Relaxed structures from a DFT study of C at the (21-31) twin boundary in hcp Ru

They can include metastable forms and reference structures, such as a clean host or a free molecule. Learned potentials proposed many of the starting structures, and made any amorphous part.

A slab (CRu167, net moment 8 μB), relaxed in r2SCAN with the first 24 atoms held:
168
Lattice="8.6692 6.1701 0 -6.474 6.1701 0 0 0 36.56" pbc="T T F"
Ru -3.426 5.297 16.71
Ru 1.621 5.297 16.71
Ru 6.669 5.297 16.71
Ru -2.357 2.965 16.772
Ru 2.691 2.965 16.772
Ru 1.265 9.135 16.772
Ru 0.242 3.263 17.549
Ru -1.184 9.433 17.549
Ru 3.864 9.433 17.549
Ru -5.107 6.9 17.895
Ru -0.059 6.9 17.895
Ru 4.989 6.9 17.895
Ru -2.416 6.271 18.692
Ru 2.632 6.271 18.692
Ru 7.679 6.271 18.692
Ru -1.924 2.556 19.03
Ru 3.123 2.556 19.03
Ru 1.697 8.726 19.03
Ru -0.541 4.71 19.712
Ru 4.506 4.71 19.712
Ru 3.08 10.88 19.712
Ru 0.541 2.297 19.809
Ru -0.885 8.467 19.809
Ru 4.162 8.467 19.809
Ru -5.607 5.982 6.497
Ru -0.56 5.982 6.497
Ru 4.488 5.982 6.497
Ru 0.575 3.576 6.624
Ru -0.851 9.746 6.624
Ru 4.197 9.746 6.624
Ru -1.929 3.941 7.256
Ru 3.118 3.941 7.256
Ru 1.692 10.111 7.256
Ru -0.891 1.531 7.42
Ru -2.317 7.701 7.42
Ru 2.73 7.701 7.42
Ru 1.646 1.753 8.11
Ru 0.22 7.923 8.11
Ru 5.267 7.923 8.11
Ru -3.785 5.565 8.199
Ru 1.263 5.565 8.199
Ru 6.31 5.565 8.199
Ru -1.263 5.819 8.944
Ru 3.785 5.819 8.944
Ru 2.359 11.989 8.944
Ru -0.165 3.411 9.081
Ru -1.591 9.581 9.081
Ru 3.457 9.581 9.081
Ru -2.7 3.725 9.815
Ru 2.347 3.725 9.815
Ru 0.921 9.895 9.815
Ru -3.04 7.486 9.979
Ru 2.008 7.487 9.979
Ru 7.055 7.486 9.979
Ru 0.909 1.616 10.702
Ru -0.517 7.786 10.702
Ru 4.53 7.786 10.702
Ru -4.491 5.386 10.828
Ru 0.556 5.386 10.828
Ru 5.604 5.386 10.828
Ru -1.967 5.671 11.559
Ru 3.081 5.671 11.559
Ru 1.655 11.841 11.559
Ru -0.89 3.261 11.707
Ru 4.158 3.261 11.707
Ru 2.732 9.431 11.707
Ru -3.419 3.568 12.402
Ru 1.629 3.568 12.402
Ru 0.202 9.738 12.402
Ru -3.765 7.316 12.572
Ru 1.283 7.316 12.572
Ru 6.331 7.316 12.572
Ru 0.184 1.429 13.315
Ru -1.242 7.599 13.315
Ru 3.806 7.599 13.315
Ru -5.232 5.205 13.444
Ru -0.184 5.205 13.444
Ru 4.863 5.205 13.444
Ru -2.7 5.505 14.168
Ru 2.348 5.505 14.168
Ru 7.395 5.505 14.168
Ru -1.617 3.084 14.281
Ru 3.431 3.084 14.281
Ru 2.004 9.254 14.281
Ru 0.881 3.382 14.972
Ru -0.545 9.553 14.972
Ru 4.503 9.552 14.971
Ru -4.456 7.173 15.223
Ru 0.591 7.173 15.224
Ru 5.639 7.173 15.223
Ru -0.496 1.285 15.956
Ru -0.884 5.069 16.049
Ru 4.163 5.07 16.049
Ru -1.922 7.455 15.956
Ru 3.125 7.455 15.956
Ru 2.737 11.239 16.049
Ru -3.025 4.407 20.52
Ru 2.023 4.407 20.519
Ru 0.597 10.577 20.517
Ru -4.126 6.786 20.628
Ru 0.922 6.785 20.627
Ru 5.969 6.786 20.627
Ru -0.172 0.356 21.377
Ru -1.597 6.526 21.379
Ru 3.452 6.526 21.379
Ru -1.255 2.749 21.593
Ru 3.795 2.75 21.593
Ru 2.367 8.918 21.593
Ru 1.266 2.456 22.275
Ru -0.163 8.623 22.279
Ru 4.885 8.624 22.281
Ru -4.871 4.861 22.371
Ru 0.177 4.864 22.372
Ru 5.227 4.862 22.368
Ru -2.352 4.567 23.108
Ru 2.703 4.568 23.111
Ru 1.277 10.738 23.108
Ru -3.415 6.968 23.26
Ru 1.634 6.97 23.263
Ru 6.681 6.972 23.265
Ru 0.533 0.503 23.982
Ru -0.887 6.68 23.985
Ru 4.157 6.676 23.98
Ru -0.538 2.925 24.142
Ru -1.965 9.096 24.154
Ru 3.084 9.093 24.159
Ru 1.987 2.628 24.857
Ru 0.559 8.79 24.864
Ru 5.614 8.795 24.882
Ru -4.146 5.034 24.989
Ru 0.909 5.032 24.991
Ru 5.956 5.034 24.983
Ru -1.619 4.739 25.723
Ru 3.434 4.742 25.728
Ru 2.005 10.909 25.737
Ru -2.683 7.15 25.868
Ru 2.359 7.148 25.859
Ru 7.41 7.144 25.872
Ru -0.153 6.835 26.597
Ru 4.886 6.837 26.584
Ru -5.224 6.852 26.576
Ru 0.168 3.083 26.731
Ru -1.236 9.248 26.749
Ru 3.802 9.256 26.761
Ru -2.33 2.789 27.463
Ru 2.697 2.793 27.47
Ru 1.289 8.941 27.474
Ru -3.451 5.181 27.592
Ru 1.637 5.19 27.632
Ru 6.669 5.166 27.596
Ru -0.924 4.861 28.294
Ru 4.163 4.949 28.351
Ru -1.969 7.321 28.434
Ru 2.732 11.099 28.375
Ru -0.504 1.157 28.467
Ru 3.092 7.288 28.455
Ru 5.615 7.048 29.113
Ru -4.513 7.064 29.133
Ru 0.981 3.256 29.23
Ru 0.541 7.025 29.26
Ru -0.456 9.497 29.304
Ru 4.623 9.494 29.307
Ru 3.446 2.982 29.95
C -1.089 6.12 29.897
Ru 2.046 9.095 29.928
Ru 7.353 5.364 30.048
Ru 2.385 5.32 30.08
Ru -2.892 5.407 30.099

A slab (Ru168, net moment 9.2 μB), relaxed in r2SCAN with the first 24 atoms held:
168
Lattice="8.6692 6.1701 0 -6.474 6.1701 0 0 0 36.56" pbc="T T F"
Ru -3.426 5.297 16.71
Ru 1.621 5.297 16.71
Ru 6.669 5.297 16.71
Ru -2.357 2.965 16.772
Ru 2.691 2.965 16.772
Ru 1.265 9.135 16.772
Ru 0.242 3.263 17.549
Ru -1.184 9.433 17.549
Ru 3.864 9.433 17.549
Ru -5.107 6.9 17.895
Ru -0.059 6.9 17.895
Ru 4.989 6.9 17.895
Ru -2.416 6.271 18.692
Ru 2.632 6.271 18.692
Ru 7.679 6.271 18.692
Ru -1.924 2.556 19.03
Ru 3.123 2.556 19.03
Ru 1.697 8.726 19.03
Ru -0.541 4.71 19.712
Ru 4.506 4.71 19.712
Ru 3.08 10.88 19.712
Ru 0.541 2.297 19.809
Ru -0.885 8.467 19.809
Ru 4.162 8.467 19.809
Ru -5.607 5.982 6.497
Ru -0.56 5.982 6.497
Ru 4.488 5.982 6.497
Ru 0.575 3.576 6.624
Ru -0.851 9.746 6.624
Ru 4.197 9.746 6.624
Ru -1.929 3.941 7.256
Ru 3.119 3.941 7.256
Ru 1.692 10.111 7.256
Ru -0.891 1.531 7.42
Ru -2.317 7.701 7.42
Ru 2.73 7.701 7.42
Ru 1.646 1.753 8.11
Ru 0.22 7.923 8.11
Ru 5.267 7.923 8.11
Ru -3.785 5.565 8.199
Ru 1.263 5.565 8.199
Ru 6.31 5.565 8.199
Ru -1.262 5.819 8.944
Ru 3.785 5.819 8.944
Ru 2.359 11.989 8.944
Ru -0.165 3.411 9.081
Ru -1.591 9.581 9.081
Ru 3.457 9.581 9.081
Ru -2.7 3.725 9.815
Ru 2.347 3.725 9.815
Ru 0.921 9.895 9.815
Ru -3.04 7.487 9.979
Ru 2.008 7.487 9.979
Ru 7.055 7.487 9.979
Ru 0.909 1.616 10.702
Ru -0.517 7.786 10.702
Ru 4.53 7.786 10.702
Ru -4.491 5.386 10.828
Ru 0.556 5.386 10.828
Ru 5.604 5.386 10.828
Ru -1.967 5.671 11.559
Ru 3.081 5.671 11.559
Ru 1.655 11.841 11.559
Ru -0.89 3.261 11.707
Ru 4.158 3.261 11.707
Ru 2.732 9.431 11.707
Ru -3.419 3.568 12.402
Ru 1.629 3.568 12.402
Ru 0.202 9.738 12.402
Ru -3.765 7.316 12.572
Ru 1.283 7.316 12.572
Ru 6.331 7.316 12.572
Ru 0.184 1.429 13.315
Ru -1.242 7.599 13.315
Ru 3.806 7.599 13.315
Ru -5.232 5.206 13.444
Ru -0.185 5.205 13.444
Ru 4.863 5.205 13.444
Ru -2.7 5.505 14.168
Ru 2.347 5.504 14.168
Ru 7.395 5.505 14.168
Ru -1.617 3.084 14.281
Ru 3.431 3.084 14.281
Ru 2.004 9.254 14.281
Ru 0.881 3.383 14.972
Ru -0.545 9.553 14.972
Ru 4.503 9.553 14.972
Ru -4.456 7.173 15.224
Ru 0.592 7.173 15.223
Ru 5.639 7.173 15.223
Ru -0.496 1.285 15.956
Ru -0.884 5.07 16.049
Ru 4.163 5.07 16.049
Ru -1.922 7.455 15.956
Ru 3.125 7.455 15.956
Ru 2.737 11.24 16.049
Ru -3.024 4.407 20.518
Ru 2.023 4.407 20.518
Ru 0.597 10.577 20.518
Ru -4.125 6.786 20.627
Ru 0.923 6.786 20.627
Ru 5.97 6.786 20.627
Ru -0.17 0.355 21.377
Ru -1.596 6.525 21.377
Ru 3.452 6.525 21.377
Ru -1.254 2.749 21.593
Ru 3.794 2.749 21.593
Ru 2.368 8.919 21.593
Ru 1.265 2.454 22.278
Ru -0.161 8.624 22.278
Ru 4.887 8.624 22.278
Ru -4.87 4.862 22.37
Ru 0.178 4.862 22.37
Ru 5.226 4.862 22.37
Ru -2.347 4.566 23.111
Ru 2.701 4.566 23.111
Ru 1.275 10.736 23.112
Ru -3.412 6.968 23.261
Ru 1.636 6.968 23.261
Ru 6.684 6.968 23.261
Ru 0.538 0.504 23.982
Ru -0.888 6.674 23.982
Ru 4.159 6.674 23.982
Ru -0.539 2.925 24.152
Ru -1.965 9.095 24.152
Ru 3.082 9.095 24.153
Ru 1.989 2.623 24.859
Ru 0.562 8.793 24.86
Ru 5.61 8.793 24.859
Ru -4.139 5.03 24.992
Ru 0.909 5.03 24.991
Ru 5.957 5.03 24.991
Ru -1.614 4.742 25.73
Ru 3.434 4.742 25.731
Ru 2.007 10.912 25.731
Ru -2.684 7.145 25.862
Ru 2.364 7.146 25.862
Ru 7.412 7.146 25.862
Ru -5.207 6.845 26.581
Ru -0.159 6.845 26.582
Ru 4.888 6.845 26.582
Ru 0.178 3.086 26.747
Ru -1.248 9.256 26.747
Ru 3.8 9.255 26.747
Ru -2.334 2.772 27.479
Ru 2.714 2.771 27.479
Ru 1.287 8.941 27.479
Ru -3.431 5.178 27.615
Ru 1.617 5.178 27.616
Ru 6.664 5.178 27.616
Ru -0.521 1.113 28.449
Ru -0.905 4.925 28.358
Ru 4.143 4.924 28.359
Ru -1.948 7.284 28.45
Ru 3.1 7.283 28.45
Ru 2.717 11.094 28.359
Ru -4.484 7.057 29.142
Ru 0.563 7.058 29.141
Ru 5.612 7.059 29.141
Ru 0.949 3.298 29.302
Ru -0.477 9.468 29.302
Ru 4.571 9.468 29.302
Ru -1.596 2.935 29.936
Ru 3.45 2.936 29.937
Ru 2.026 9.104 29.938
Ru -2.726 5.341 30.063
Ru 2.322 5.342 30.064
Ru 7.369 5.341 30.063

A slab (Ru168), relaxed in r2SCAN with the first 24 atoms held:
168
Lattice="8.6692 6.1701 0 -6.474 6.1701 0 0 0 36.56" pbc="T T F"
Ru -3.426 5.297 16.71
Ru 1.621 5.297 16.71
Ru 6.669 5.297 16.71
Ru -2.357 2.965 16.772
Ru 2.691 2.965 16.772
Ru 1.265 9.135 16.772
Ru 0.242 3.263 17.549
Ru -1.184 9.433 17.549
Ru 3.864 9.433 17.549
Ru -5.107 6.9 17.895
Ru -0.059 6.9 17.895
Ru 4.989 6.9 17.895
Ru -2.416 6.271 18.692
Ru 2.632 6.271 18.692
Ru 7.679 6.271 18.692
Ru -1.925 2.556 19.03
Ru 3.123 2.556 19.03
Ru 1.697 8.726 19.03
Ru -0.541 4.71 19.712
Ru 4.506 4.71 19.712
Ru 3.08 10.88 19.712
Ru 0.541 2.297 19.809
Ru -0.886 8.467 19.809
Ru 4.162 8.467 19.809
Ru -5.609 5.988 6.495
Ru -0.56 5.984 6.496
Ru 4.49 5.985 6.495
Ru 0.569 3.569 6.618
Ru -0.846 9.749 6.623
Ru 4.199 9.742 6.618
Ru -1.928 3.945 7.256
Ru 3.121 3.942 7.257
Ru 1.695 10.115 7.255
Ru -0.901 1.529 7.425
Ru -2.318 7.701 7.419
Ru 2.724 7.699 7.423
Ru 1.646 1.754 8.111
Ru 0.218 7.92 8.11
Ru 5.266 7.922 8.115
Ru -3.785 5.567 8.197
Ru 1.265 5.563 8.197
Ru 6.312 5.565 8.199
Ru -1.262 5.82 8.944
Ru 3.785 5.819 8.943
Ru 2.359 11.989 8.944
Ru -0.166 3.413 9.081
Ru -1.591 9.581 9.082
Ru 3.456 9.583 9.082
Ru -2.703 3.725 9.814
Ru 2.346 3.725 9.814
Ru 0.921 9.895 9.815
Ru -3.04 7.488 9.978
Ru 2.008 7.486 9.977
Ru 7.056 7.487 9.979
Ru 0.91 1.617 10.702
Ru -0.517 7.786 10.703
Ru 4.53 7.786 10.702
Ru -4.491 5.386 10.828
Ru 0.556 5.385 10.829
Ru 5.604 5.386 10.828
Ru -1.967 5.672 11.559
Ru 3.081 5.672 11.559
Ru 1.655 11.841 11.559
Ru -0.89 3.261 11.706
Ru 4.158 3.261 11.706
Ru 2.732 9.431 11.706
Ru -3.419 3.569 12.402
Ru 1.629 3.569 12.402
Ru 0.203 9.738 12.402
Ru -3.765 7.316 12.571
Ru 1.283 7.316 12.572
Ru 6.33 7.316 12.572
Ru 0.184 1.43 13.315
Ru -1.242 7.6 13.315
Ru 3.805 7.6 13.315
Ru -5.232 5.206 13.444
Ru -0.184 5.206 13.444
Ru 4.863 5.206 13.444
Ru -2.7 5.505 14.168
Ru 2.348 5.505 14.168
Ru 7.395 5.505 14.168
Ru -1.617 3.085 14.281
Ru 3.431 3.085 14.281
Ru 2.005 9.255 14.281
Ru 0.881 3.383 14.972
Ru -0.545 9.553 14.972
Ru 4.503 9.553 14.972
Ru -4.456 7.173 15.223
Ru 0.592 7.173 15.223
Ru 5.639 7.173 15.223
Ru -0.496 1.285 15.956
Ru -0.884 5.07 16.049
Ru 4.164 5.07 16.049
Ru -1.922 7.455 15.956
Ru 3.125 7.455 15.956
Ru 2.737 11.24 16.049
Ru -3.024 4.407 20.518
Ru 2.024 4.407 20.519
Ru 0.597 10.577 20.518
Ru -4.125 6.786 20.627
Ru 0.923 6.786 20.627
Ru 5.971 6.786 20.627
Ru -0.169 0.355 21.378
Ru -1.596 6.526 21.378
Ru 3.452 6.526 21.378
Ru -1.254 2.749 21.593
Ru 3.794 2.749 21.593
Ru 2.368 8.919 21.593
Ru 1.266 2.454 22.278
Ru -0.16 8.624 22.278
Ru 4.888 8.624 22.278
Ru -4.869 4.862 22.37
Ru 0.179 4.862 22.371
Ru 5.226 4.862 22.371
Ru -2.346 4.566 23.111
Ru 2.702 4.566 23.112
Ru 1.276 10.736 23.112
Ru -3.411 6.968 23.261
Ru 1.636 6.968 23.261
Ru 6.684 6.968 23.261
Ru 0.539 0.504 23.981
Ru -0.888 6.674 23.981
Ru 4.16 6.674 23.982
Ru -0.538 2.925 24.153
Ru -1.964 9.095 24.152
Ru 3.083 9.095 24.153
Ru 1.99 2.623 24.861
Ru 0.564 8.793 24.861
Ru 5.611 8.793 24.86
Ru -4.138 5.031 24.992
Ru 0.91 5.031 24.991
Ru 5.958 5.031 24.992
Ru -1.613 4.742 25.731
Ru 3.435 4.742 25.731
Ru 2.008 10.912 25.731
Ru -2.683 7.145 25.862
Ru 2.366 7.146 25.863
Ru 7.413 7.145 25.861
Ru -5.206 6.844 26.584
Ru -0.158 6.845 26.582
Ru 4.89 6.846 26.582
Ru 0.179 3.086 26.747
Ru -1.249 9.256 26.748
Ru 3.8 9.256 26.748
Ru -2.333 2.771 27.479
Ru 2.714 2.773 27.479
Ru 1.287 8.943 27.479
Ru -3.43 5.178 27.616
Ru 1.618 5.178 27.616
Ru 6.666 5.179 27.615
Ru -0.522 1.111 28.449
Ru -0.902 4.924 28.359
Ru 4.144 4.926 28.36
Ru -1.949 7.282 28.445
Ru 3.101 7.285 28.449
Ru 2.72 11.092 28.361
Ru -4.49 7.056 29.14
Ru 0.555 7.056 29.137
Ru 5.611 7.057 29.143
Ru 0.953 3.303 29.304
Ru -0.475 9.472 29.302
Ru 4.575 9.469 29.301
Ru -1.589 2.937 29.938
Ru 3.455 2.931 29.943
Ru 2.019 9.098 29.944
Ru -2.723 5.345 30.065
Ru 2.321 5.348 30.066
Ru 7.37 5.344 30.064

A slab (CRu168, net moment 0.7 μB), relaxed in r2SCAN with the first 24 atoms held:
169
Lattice="8.6692 6.1701 0 -6.474 6.1701 0 0 0 36.56" pbc="T T F"
Ru -3.426 5.297 16.71
Ru 1.621 5.297 16.71
Ru 6.669 5.297 16.71
Ru -2.357 2.965 16.772
Ru 2.691 2.965 16.772
Ru 1.265 9.135 16.772
Ru 0.242 3.263 17.549
Ru -1.184 9.433 17.549
Ru 3.864 9.433 17.549
Ru -5.107 6.9 17.895
Ru -0.059 6.9 17.895
Ru 4.989 6.9 17.895
Ru -2.416 6.271 18.692
Ru 2.632 6.271 18.692
Ru 7.679 6.271 18.692
Ru -1.924 2.556 19.03
Ru 3.123 2.556 19.03
Ru 1.697 8.726 19.03
Ru -0.541 4.71 19.712
Ru 4.506 4.71 19.712
Ru 3.08 10.88 19.712
Ru 0.541 2.297 19.809
Ru -0.885 8.467 19.809
Ru 4.162 8.467 19.809
Ru -5.61 5.988 6.495
Ru -0.56 5.984 6.496
Ru 4.49 5.985 6.495
Ru 0.568 3.568 6.617
Ru -0.846 9.749 6.623
Ru 4.199 9.741 6.618
Ru -1.928 3.945 7.256
Ru 3.121 3.941 7.257
Ru 1.694 10.115 7.255
Ru -0.901 1.529 7.425
Ru -2.319 7.7 7.419
Ru 2.723 7.699 7.423
Ru 1.646 1.754 8.111
Ru 0.218 7.919 8.11
Ru 5.265 7.922 8.115
Ru -3.786 5.567 8.197
Ru 1.265 5.563 8.197
Ru 6.312 5.565 8.199
Ru -1.263 5.82 8.944
Ru 3.785 5.819 8.943
Ru 2.359 11.989 8.944
Ru -0.166 3.413 9.081
Ru -1.591 9.58 9.082
Ru 3.456 9.583 9.082
Ru -2.703 3.725 9.814
Ru 2.346 3.725 9.814
Ru 0.92 9.895 9.815
Ru -3.04 7.487 9.978
Ru 2.007 7.486 9.977
Ru 7.056 7.487 9.979
Ru 0.91 1.617 10.702
Ru -0.517 7.786 10.703
Ru 4.53 7.786 10.702
Ru -4.491 5.386 10.828
Ru 0.556 5.385 10.829
Ru 5.604 5.386 10.828
Ru -1.967 5.672 11.559
Ru 3.081 5.671 11.559
Ru 1.655 11.841 11.559
Ru -0.89 3.261 11.706
Ru 4.158 3.261 11.706
Ru 2.732 9.43 11.706
Ru -3.419 3.569 12.402
Ru 1.628 3.568 12.402
Ru 0.202 9.738 12.402
Ru -3.765 7.316 12.571
Ru 1.283 7.316 12.572
Ru 6.33 7.316 12.572
Ru 0.184 1.43 13.315
Ru -1.242 7.599 13.315
Ru 3.805 7.599 13.315
Ru -5.232 5.206 13.444
Ru -0.184 5.206 13.444
Ru 4.863 5.206 13.444
Ru -2.7 5.505 14.168
Ru 2.348 5.504 14.168
Ru 7.395 5.505 14.168
Ru -1.617 3.085 14.281
Ru 3.431 3.084 14.281
Ru 2.004 9.255 14.281
Ru 0.882 3.383 14.972
Ru -0.545 9.553 14.972
Ru 4.503 9.553 14.972
Ru -4.456 7.173 15.223
Ru 0.591 7.173 15.223
Ru 5.639 7.173 15.223
Ru -0.496 1.285 15.956
Ru -0.885 5.07 16.049
Ru 4.163 5.07 16.049
Ru -1.922 7.455 15.956
Ru 3.125 7.455 15.956
Ru 2.737 11.24 16.049
Ru -3.025 4.407 20.518
Ru 2.024 4.407 20.519
Ru 0.597 10.577 20.518
Ru -4.124 6.786 20.629
Ru 0.923 6.786 20.627
Ru 5.97 6.785 20.626
Ru -0.169 0.355 21.38
Ru -1.595 6.526 21.378
Ru 3.451 6.525 21.377
Ru -1.254 2.749 21.592
Ru 3.795 2.749 21.594
Ru 2.368 8.919 21.593
Ru 1.266 2.455 22.279
Ru -0.161 8.624 22.278
Ru 4.887 8.623 22.279
Ru -4.869 4.861 22.37
Ru 0.179 4.863 22.371
Ru 5.227 4.861 22.37
Ru -2.346 4.568 23.108
Ru 2.703 4.566 23.113
Ru 1.276 10.736 23.111
Ru -3.412 6.968 23.262
Ru 1.635 6.969 23.262
Ru 6.683 6.967 23.26
Ru 0.539 0.504 23.978
Ru -0.891 6.674 23.985
Ru 4.16 6.674 23.979
Ru -0.536 2.926 24.151
Ru -1.963 9.094 24.154
Ru 3.082 9.097 24.152
Ru 1.992 2.622 24.865
Ru 0.561 8.795 24.863
Ru 5.611 8.792 24.86
Ru -4.134 5.03 24.991
Ru 0.91 5.031 24.991
Ru 5.957 5.031 24.99
Ru -1.615 4.739 25.731
Ru 3.436 4.736 25.737
Ru 2.01 10.917 25.727
Ru 2.367 7.145 25.857
Ru 7.416 7.149 25.857
Ru -2.684 7.151 25.881
Ru -5.195 6.834 26.59
Ru -0.146 6.84 26.577
Ru 4.895 6.846 26.575
Ru 0.175 3.084 26.742
Ru 3.802 9.261 26.745
Ru -1.256 9.255 26.762
Ru -2.335 2.771 27.479
Ru 2.706 2.786 27.492
Ru 1.29 8.939 27.474
Ru -3.43 5.169 27.627
Ru 1.625 5.189 27.614
Ru 6.666 5.175 27.617
Ru -0.894 4.913 28.319
Ru -0.557 1.112 28.435
Ru 4.148 4.93 28.36
Ru 3.111 7.289 28.442
Ru 2.719 11.096 28.355
Ru -1.94 7.288 28.459
Ru 0.578 7.061 29.135
Ru 5.604 7.054 29.145
Ru -4.568 7.066 29.154
Ru 0.927 3.343 29.311
Ru -0.455 9.479 29.295
Ru 4.564 9.45 29.306
Ru 2.028 9.096 29.94
Ru -1.595 2.913 29.957
Ru 3.367 2.943 29.996
Ru -2.633 5.302 30.074
Ru 2.343 5.38 30.073
Ru 7.381 5.352 30.068
C -2.916 7.207 30.354
